Relaxed structures from a DFT study of these cases:
- Ta (Im-3m)
- pseudomorphic Ta on Pd(111)

They can include metastable forms and reference structures, such as a clean host or a free molecule. Learned potentials proposed many of the starting structures, and made any amorphous part.

Whole layers (Pd8Ta, net moment 3.1 μB), relaxed in r2SCAN+rVV10 with the first 2 atoms held:
9
Lattice="2.7509 0 0 1.3755 2.3824 0 0 0 37.7" pbc="T T F"
Pd 1.375 0.794 2
Pd 2.751 1.588 4.246
Pd 0 0 6.486
Pd 1.375 0.794 8.735
Pd 2.751 1.588 10.983
Pd 0 0 13.234
Pd 1.375 0.794 15.505
Pd 2.751 1.588 17.822
Ta 0 0 20.051

Whole layers (Pd8Ta, net moment 3.1 μB), relaxed in r2SCAN+rVV10 with the first 2 atoms held:
9
Lattice="2.7509 0 0 1.3755 2.3824 0 0 0 37.7" pbc="T T F"
Pd 1.375 0.794 2
Pd 2.751 1.588 4.246
Pd 4.125 2.382 6.487
Pd 1.372 0.793 8.737
Pd 2.746 1.587 10.986
Pd 4.12 2.381 13.239
Pd 1.367 0.792 15.505
Pd 2.742 1.586 17.82
Ta 1.366 0.792 20.047

Whole layers (Pd8Ta), relaxed in PBEsol with the first 2 atoms held:
9
Lattice="2.7403 0 0 1.3701 2.3732 0 0 0 37.5545" pbc="T T F"
Pd 1.37 0.791 1.992
Pd 2.74 1.582 4.23
Pd 0 0 6.459
Pd 1.37 0.791 8.693
Pd 2.74 1.582 10.927
Pd 0 0 13.167
Pd 1.37 0.791 15.423
Pd 2.74 1.582 17.724
Ta 0 0 19.951

Whole layers (Pd8Ta, net moment 0.3 μB), relaxed in rev-vdW-DF2 with the first 2 atoms held:
9
Lattice="2.769 0 0 1.3845 2.3981 0 0 0 37.9481" pbc="T T F"
Pd 1.385 0.799 2.013
Pd 2.769 1.599 4.274
Pd 0 0 6.527
Pd 1.385 0.799 8.784
Pd 2.769 1.599 11.042
Pd 0 0 13.305
Pd 1.385 0.799 15.586
Pd 2.769 1.599 17.914
Ta 0 0 20.149

Whole layers (Pd8Ta, net moment 2.3 μB), relaxed in RPBE with the first 2 atoms held:
9
Lattice="2.8144 0 0 1.4072 2.4373 0 0 0 38.5694" pbc="T T F"
Pd 1.407 0.812 2.046
Pd 2.814 1.625 4.344
Pd 2.814 0 6.633
Pd 1.407 0.813 8.931
Pd 2.814 1.625 11.228
Pd 0 0 13.529
Pd 1.407 0.812 15.85
Pd 2.815 1.625 18.225
Ta 1.407 2.437 20.47

Whole layers (Pd8Ta2, net moment 2.9 μB), relaxed in r2SCAN+rVV10 with the first 2 atoms held:
10
Lattice="2.7509 0 0 1.3755 2.3824 0 0 0 37.7" pbc="T T F"
Pd 1.375 0.794 2
Pd 2.751 1.588 4.246
Pd 0 0 6.486
Pd 1.375 0.794 8.735
Pd 2.751 1.588 10.983
Pd 1.375 2.382 13.235
Pd 1.375 0.793 15.504
Pd 2.751 1.588 17.822
Ta 1.375 2.382 20.064
Ta 1.375 0.793 22.653

Whole layers (Pd8Ta2, net moment 2.9 μB), relaxed in r2SCAN+rVV10 with the first 2 atoms held:
10
Lattice="2.7509 0 0 1.3755 2.3824 0 0 0 37.7" pbc="T T F"
Pd 1.375 0.794 2
Pd 2.751 1.588 4.246
Pd 0 0.001 6.486
Pd 1.375 0.794 8.735
Pd 2.751 1.588 10.984
Pd 0 0 13.235
Pd 1.375 0.794 15.505
Pd 2.751 1.588 17.828
Ta 1.375 2.382 20.059
Ta 2.751 1.588 22.649

Whole layers (Pd8Ta2, net moment 2.8 μB), relaxed in r2SCAN+rVV10 with the first 2 atoms held:
10
Lattice="2.7509 0 0 1.3755 2.3824 0 0 0 37.7" pbc="T T F"
Pd 1.375 0.794 2
Pd 2.751 1.588 4.246
Pd 1.376 2.381 6.486
Pd 1.376 0.792 8.734
Pd 2.752 1.585 10.983
Pd 1.377 2.378 13.235
Pd 1.377 0.794 15.503
Pd 2.752 1.586 17.821
Ta 2.752 0.005 20.054
Ta 2.752 2.358 22.544

Whole layers (Pd8Ta2), relaxed in PBEsol with the first 2 atoms held:
10
Lattice="2.7403 0 0 1.3701 2.3732 0 0 0 37.5545" pbc="T T F"
Pd 1.37 0.791 1.992
Pd 2.74 1.582 4.23
Pd 1.37 2.372 6.46
Pd 1.371 0.789 8.693
Pd 2.741 1.581 10.927
Pd 1.371 2.371 13.169
Pd 1.371 0.793 15.423
Pd 2.741 1.582 17.729
Ta 2.741 0.012 19.958
Ta 2.74 2.349 22.45

Whole layers (Pd8Ta2, net moment 0.4 μB), relaxed in rev-vdW-DF2 with the first 2 atoms held:
10
Lattice="2.769 0 0 1.3845 2.3981 0 0 0 37.9481" pbc="T T F"
Pd 1.385 0.799 2.013
Pd 2.769 1.599 4.274
Pd 0 0 6.527
Pd 1.385 0.8 8.784
Pd 2.769 1.6 11.042
Pd 2.769 0.001 13.307
Pd 1.385 0.805 15.586
Pd 2.769 1.602 17.916
Ta 2.769 0.015 20.156
Ta 2.768 2.378 22.651

Whole layers (Pd8Ta2, net moment 2 μB), relaxed in RPBE with the first 2 atoms held:
10
Lattice="2.8144 0 0 1.4072 2.4373 0 0 0 38.5694" pbc="T T F"
Pd 1.407 0.812 2.046
Pd 2.814 1.625 4.344
Pd 1.407 2.437 6.633
Pd 1.407 0.811 8.93
Pd 2.815 1.624 11.228
Pd 1.407 2.434 13.531
Pd 1.407 0.814 15.849
Pd 2.815 1.623 18.227
Ta 2.815 0.005 20.483
Ta 2.815 2.418 22.982

Whole layers (Pd8Ta3, net moment 2.8 μB), relaxed in r2SCAN+rVV10 with the first 2 atoms held:
11
Lattice="2.7509 0 0 1.3755 2.3824 0 0 0 37.7" pbc="T T F"
Pd 1.375 0.794 2
Pd 2.751 1.588 4.246
Pd 2.749 0.001 6.486
Pd 1.371 0.796 8.734
Pd 2.744 1.591 10.983
Pd 2.742 0.005 13.235
Pd 1.368 0.797 15.502
Pd 2.745 1.592 17.824
Ta 2.752 0.007 20.057
Ta 3.428 1.21 22.611
Ta 1.368 0.024 25.127

Whole layers (Pd8Ta3, net moment 2.8 μB), relaxed in r2SCAN+rVV10 with the first 2 atoms held:
11
Lattice="2.7509 0 0 1.3755 2.3824 0 0 0 37.7" pbc="T T F"
Pd 1.375 0.794 2
Pd 2.751 1.588 4.246
Pd 2.751 0.001 6.486
Pd 1.375 0.796 8.735
Pd 2.749 1.591 10.983
Pd 2.75 0.004 13.235
Pd 1.371 0.797 15.503
Pd 2.744 1.591 17.824
Ta 2.752 0.008 20.055
Ta 2.093 1.215 22.594
Ta 0.041 0.031 25.091

Whole layers (Pd8Ta3, net moment 2.8 μB), relaxed in r2SCAN+rVV10 with the first 2 atoms held:
11
Lattice="2.7509 0 0 1.3755 2.3824 0 0 0 37.7" pbc="T T F"
Pd 1.375 0.794 2
Pd 2.751 1.588 4.246
Pd 4.124 2.381 6.486
Pd 1.371 0.791 8.734
Pd 2.745 1.585 10.983
Pd 4.118 2.377 13.235
Pd 1.366 0.79 15.503
Pd 2.74 1.584 17.824
Ta 4.109 2.382 20.057
Ta 2.73 2.366 22.611
Ta 2.034 1.175 25.127

Whole layers (Pd8Ta3, net moment 2.8 μB), relaxed in r2SCAN+rVV10 with the first 2 atoms held:
11
Lattice="2.7509 0 0 1.3755 2.3824 0 0 0 37.7" pbc="T T F"
Pd 1.375 0.794 2
Pd 2.751 1.588 4.246
Pd 0 0 6.486
Pd 1.377 0.793 8.734
Pd 2.753 1.588 10.983
Pd 1.38 2.381 13.235
Pd 1.38 0.796 15.503
Pd 2.757 1.59 17.824
Ta 0.011 0.005 20.057
Ta 2.766 2.371 22.611
Ta 0.709 1.179 25.127

Whole layers (Pd8Ta3), relaxed in PBEsol with the first 2 atoms held:
11
Lattice="2.7403 0 0 1.3701 2.3732 0 0 0 37.5545" pbc="T T F"
Pd 1.37 0.791 1.992
Pd 2.74 1.582 4.23
Pd 0 0 6.46
Pd 1.369 0.792 8.693
Pd 2.74 1.583 10.927
Pd 2.739 0.003 13.169
Pd 1.37 0.794 15.423
Pd 2.744 1.586 17.731
Ta 0.01 0.006 19.962
Ta 3.417 1.207 22.517
Ta 1.366 0.025 25.03

Whole layers (Pd8Ta3, net moment 0.4 μB), relaxed in rev-vdW-DF2 with the first 2 atoms held:
11
Lattice="2.769 0 0 1.3845 2.3981 0 0 0 37.9481" pbc="T T F"
Pd 1.385 0.799 2.013
Pd 2.769 1.599 4.274
Pd 0.001 0 6.527
Pd 1.385 0.8 8.783
Pd 2.77 1.599 11.041
Pd 2.77 0.002 13.306
Pd 1.387 0.8 15.583
Pd 2.774 1.601 17.917
Ta 0.013 0.004 20.158
Ta 3.456 1.216 22.717
Ta 1.384 0.021 25.234

Whole layers (Pd8Ta3, net moment 2 μB), relaxed in RPBE with the first 2 atoms held:
11
Lattice="2.8144 0 0 1.4072 2.4373 0 0 0 38.5694" pbc="T T F"
Pd 1.407 0.812 2.046
Pd 2.814 1.625 4.344
Pd 2.812 0.003 6.633
Pd 1.402 0.82 8.93
Pd 2.808 1.634 11.228
Pd 2.805 0.014 13.531
Pd 1.399 0.825 15.849
Pd 2.806 1.64 18.23
Ta 2.813 0.016 20.486
Ta 3.507 1.246 23.058
Ta 1.398 0.032 25.581

Whole layers (Pd8Ta, net moment 2.4 μB), relaxed in r2SCAN+rVV10 with the first 2 atoms held:
9
Lattice="2.7509 0 0 1.3755 2.3824 0 0 0 37.7" pbc="T T F"
Pd 1.375 0.794 2
Pd 2.751 1.588 4.246
Pd 0 0 6.485
Pd 1.376 0.794 8.732
Pd 2.752 1.588 10.982
Pd 1.377 2.382 13.253
Pd 1.377 0.793 15.561
Ta 2.753 1.587 17.816
Pd 1.377 2.381 20.053

Whole layers (Pd8Ta, net moment 2.4 μB), relaxed in r2SCAN+rVV10 with the first 2 atoms held:
9
Lattice="2.7509 0 0 1.3755 2.3824 0 0 0 37.7" pbc="T T F"
Pd 1.375 0.794 2
Pd 2.751 1.588 4.246
Pd 1.376 2.382 6.485
Pd 1.375 0.794 8.733
Pd 2.751 1.588 10.984
Pd 1.375 2.382 13.254
Pd 1.375 0.794 15.564
Ta 2.751 1.588 17.806
Pd 1.376 0.794 20.024

Whole layers (Pd8Ta), relaxed in PBEsol with the first 2 atoms held:
9
Lattice="2.7403 0 0 1.3701 2.3732 0 0 0 37.5545" pbc="T T F"
Pd 1.37 0.791 1.992
Pd 2.74 1.582 4.23
Pd 0 0 6.458
Pd 1.37 0.791 8.693
Pd 2.74 1.582 10.931
Pd 1.37 2.373 13.187
Pd 1.37 0.79 15.485
Ta 2.74 1.581 17.724
Pd 1.37 0.79 19.936

Whole layers (Pd8Ta, net moment 0.1 μB), relaxed in rev-vdW-DF2 with the first 2 atoms held:
9
Lattice="2.769 0 0 1.3845 2.3981 0 0 0 37.9481" pbc="T T F"
Pd 1.385 0.799 2.013
Pd 2.769 1.599 4.274
Pd 0 0 6.526
Pd 1.385 0.799 8.784
Pd 2.769 1.599 11.045
Pd 0 0 13.325
Pd 1.385 0.799 15.648
Ta 2.769 1.599 17.897
Pd 1.385 0.799 20.121

Whole layers (Pd8Ta, net moment 1.7 μB), relaxed in RPBE with the first 2 atoms held:
9
Lattice="2.8144 0 0 1.4072 2.4373 0 0 0 38.5694" pbc="T T F"
Pd 1.407 0.812 2.046
Pd 2.814 1.625 4.344
Pd 1.407 2.437 6.632
Pd 1.407 0.812 8.929
Pd 2.814 1.625 11.229
Pd 0 0 13.549
Pd 1.407 0.812 15.917
Ta 2.815 1.625 18.18
Pd 1.407 0.812 20.422
